Relaxed structures: P63/mmc Ta4AlC3(0001) on Fm-3m Ni(111)

4 cells of Ta4AlC3(0001) on 7 of Ni(111), with [1-210] along [2-31]; the film is strained by +4.1% and +4.1% in the plane and −3.5% along its normal. The learned potential PET-MAD placed the film on the substrate, for up to three pairs of terminations. DFT then relaxed up to 6 Å on each side of the interface, with the rest of the substrate held and the rest of the film rigid, and the same atoms of each slab alone.

The interface (4 Al, 12 C, 42 Ni and 16 Ta atoms), relaxed in r2SCAN+rVV10:
74
Lattice="-1.2265 6.3729 0 -4.9059 -4.2486 0 0 0 35.84" pbc="T T F"
Ni -4.906 -1.416 7.106
Ni -2.453 -1.416 7.106
Ni -3.679 0.708 7.106
Ni -1.226 0.708 7.106
Ni -4.906 2.832 7.106
Ni -2.453 2.832 7.106
Ni -1.226 4.957 7.106
Ni -4.906 -2.832 9.109
Ni -3.679 -0.708 9.109
Ni -1.226 -0.708 9.109
Ni -4.906 1.416 9.109
Ni -2.453 1.416 9.109
Ni -3.679 3.541 9.109
Ni -1.226 3.541 9.109
Ni -3.679 -2.124 11.112
Ni -4.906 0 11.112
Ni -2.453 0 11.112
Ni 0 0 11.112
Ni -3.679 2.124 11.112
Ni -1.226 2.124 11.112
Ni -2.453 4.249 11.112
Ni -4.904 -1.409 13.102
Ni -2.453 -1.421 13.118
Ni -3.687 0.705 13.102
Ni -1.226 0.708 13.102
Ni -4.902 2.834 13.118
Ni -2.456 2.836 13.118
Ni -1.221 4.952 13.102
Ni -4.906 -2.803 15.072
Ni -3.685 -0.709 15.117
Ni -1.203 -0.724 15.072
Ni -4.903 1.413 15.117
Ni -2.48 1.403 15.07
Ni -1.225 3.546 15.116
Ni -3.681 3.54 15.153
Ni -4.898 -4.178 17.04
Ni -2.402 -0.039 17.038
Ni -1.293 2.104 17.038
Ni -3.711 -2.086 17.201
Ni -4.909 0.003 17.228
Ni -3.698 2.084 17.198
Ni -2.411 4.26 17.2
Ta -3.119 0.386 19.286
Ta -0.562 2.505 19.286
Ta -3.682 3.539 19.296
Ta -1.232 5.603 19.286
C -4.3 -3.202 20.442
C -1.851 -1.054 20.442
C -2.442 2.124 20.443
C -4.907 -0.004 20.486
Ta -3.679 -1.413 21.697
Ta -1.228 0.702 21.672
Ta -4.304 1.763 21.698
Ta -1.836 3.884 21.696
C -3.065 0.353 23.004
C -0.614 2.474 23.003
C -3.68 3.539 23.005
C -1.229 5.664 23.004
Ta -4.291 -3.186 24.287
Ta -1.838 -1.062 24.287
Ta -4.904 0.001 24.287
Ta -2.452 2.125 24.287
C -3.68 -1.415 25.552
C -1.227 0.709 25.552
C -4.293 1.771 25.552
C -1.841 3.896 25.552
Ta -3.07 0.356 26.687
Ta -0.617 2.48 26.687
Ta -3.683 3.542 26.687
Ta -1.23 5.667 26.687
Al -4.287 -3.181 28.817
Al -1.834 -1.057 28.817
Al -4.9 0.006 28.817
Al -2.447 2.13 28.817

The strained slab of P63/mmc Ta4AlC3(0001) alone (4 Al, 12 C and 16 Ta atoms), relaxed in r2SCAN+rVV10:
32
Lattice="-1.2265 6.3729 0 -4.9059 -4.2486 0 0 0 23.04" pbc="T T F"
Ta -3.071 0.34 6.759
Ta -0.618 2.464 6.76
Ta -3.684 3.526 6.76
Ta -1.231 5.651 6.76
C -4.296 -3.199 7.858
C -1.843 -1.074 7.858
C -4.909 -0.012 7.858
C -2.456 2.112 7.858
Ta -3.681 -1.423 9.135
Ta -1.228 0.701 9.135
Ta -4.294 1.763 9.135
Ta -1.841 3.887 9.135
C -3.068 0.344 10.442
C -0.615 2.468 10.442
C -3.681 3.53 10.442
C -1.228 5.655 10.442
Ta -4.292 -3.194 11.716
Ta -1.839 -1.07 11.716
Ta -4.905 -0.008 11.716
Ta -2.453 2.117 11.716
C -3.681 -1.423 12.981
C -1.228 0.701 12.981
C -4.294 1.763 12.981
C -1.841 3.887 12.981
Ta -3.071 0.348 14.116
Ta -0.618 2.472 14.116
Ta -3.684 3.534 14.116
Ta -1.231 5.658 14.116
Al -4.288 -3.189 16.246
Al -1.835 -1.065 16.246
Al -4.901 -0.003 16.246
Al -2.448 2.122 16.246

The interface (4 Al, 12 C, 42 Ni and 16 Ta atoms), relaxed in r2SCAN+rVV10:
74
Lattice="-1.2265 6.3729 0 -4.9059 -4.2486 0 0 0 34.56" pbc="T T F"
Ni -4.906 -1.416 6.557
Ni -2.453 -1.416 6.557
Ni -3.679 0.708 6.557
Ni -1.226 0.708 6.557
Ni -4.906 2.832 6.557
Ni -2.453 2.832 6.557
Ni -1.226 4.957 6.557
Ni -4.906 -2.832 8.559
Ni -3.679 -0.708 8.559
Ni -1.226 -0.708 8.559
Ni -4.906 1.416 8.559
Ni -2.453 1.416 8.559
Ni -3.679 3.541 8.559
Ni -1.226 3.541 8.559
Ni -3.679 -2.124 10.562
Ni -4.906 0 10.562
Ni -2.453 0 10.562
Ni 0 0 10.562
Ni -3.679 2.124 10.562
Ni -1.226 2.124 10.562
Ni -2.453 4.249 10.562
Ni -4.906 -1.418 12.547
Ni -2.452 -1.417 12.564
Ni -3.678 0.714 12.553
Ni -1.226 0.707 12.565
Ni -4.901 2.828 12.554
Ni -2.459 2.829 12.553
Ni -1.226 4.956 12.565
Ni -4.888 -2.834 14.524
Ni -3.688 -0.691 14.522
Ni -1.238 3.526 14.522
Ni -1.228 -0.708 14.564
Ni -4.902 1.428 14.56
Ni -2.466 1.416 14.559
Ni -3.674 3.532 14.56
Ni -3.669 -2.067 16.499
Ni -4.964 -0.012 16.498
Ni -1.19 2.088 16.498
Ni -4.901 -4.227 16.572
Ni -2.477 0 16.571
Ni -2.444 4.234 16.572
Ni -3.683 2.127 16.689
Al -3.817 -3.152 18.548
Al -1.233 -0.709 18.54
Al -3.954 0.399 18.547
Al -2.058 2.749 18.548
Ta -3.071 -1.078 20.746
Ta -0.633 1.065 20.746
Ta -1.221 4.255 20.746
Ta -3.687 2.122 20.778
C -4.914 -1.422 21.897
C -2.465 0.686 21.912
C -5.539 1.777 21.912
C -3.057 3.894 21.912
Ta -3.692 -2.84 23.164
Ta -1.235 -0.718 23.163
Ta -4.302 0.34 23.163
Ta -1.845 2.471 23.163
C -3.073 -1.066 24.459
C -0.62 1.058 24.459
C -3.686 2.121 24.459
C -1.233 4.245 24.459
Ta -4.912 -1.418 25.739
Ta -2.459 0.706 25.739
Ta -5.525 1.768 25.739
Ta -3.072 3.892 25.739
C -3.686 -2.834 26.992
C -1.233 -0.71 26.992
C -4.299 0.352 26.992
C -1.846 2.476 26.992
Ta -3.075 -1.065 28.113
Ta -0.622 1.06 28.113
Ta -3.688 2.122 28.113
Ta -1.235 4.246 28.113

The strained slab of P63/mmc Ta4AlC3(0001) alone (4 Al, 12 C and 16 Ta atoms), relaxed in r2SCAN+rVV10:
32
Lattice="-1.2265 6.3729 0 -4.9059 -4.2486 0 0 0 23.04" pbc="T T F"
Al -3.689 -2.852 6.733
Al -1.232 -0.713 6.732
Al -4.299 0.35 6.732
Al -1.85 2.459 6.733
Ta -3.074 -1.07 8.884
Ta -0.621 1.055 8.889
Ta -3.687 2.117 8.889
Ta -1.234 4.241 8.884
C -4.914 -1.427 10.051
C -2.462 0.696 10.053
C -5.528 1.758 10.053
C -3.074 3.884 10.052
Ta -3.688 -2.845 11.305
Ta -1.236 -0.722 11.304
Ta -4.302 0.34 11.304
Ta -1.848 2.466 11.305
C -3.074 -1.071 12.592
C -0.621 1.053 12.592
C -3.687 2.115 12.592
C -1.234 4.239 12.592
Ta -4.913 -1.424 13.872
Ta -2.46 0.701 13.872
Ta -5.526 1.763 13.872
Ta -3.073 3.887 13.872
C -3.687 -2.84 15.125
C -1.234 -0.715 15.125
C -4.3 0.347 15.125
C -1.847 2.471 15.125
Ta -3.076 -1.07 16.247
Ta -0.623 1.054 16.247
Ta -3.689 2.116 16.247
Ta -1.236 4.241 16.247
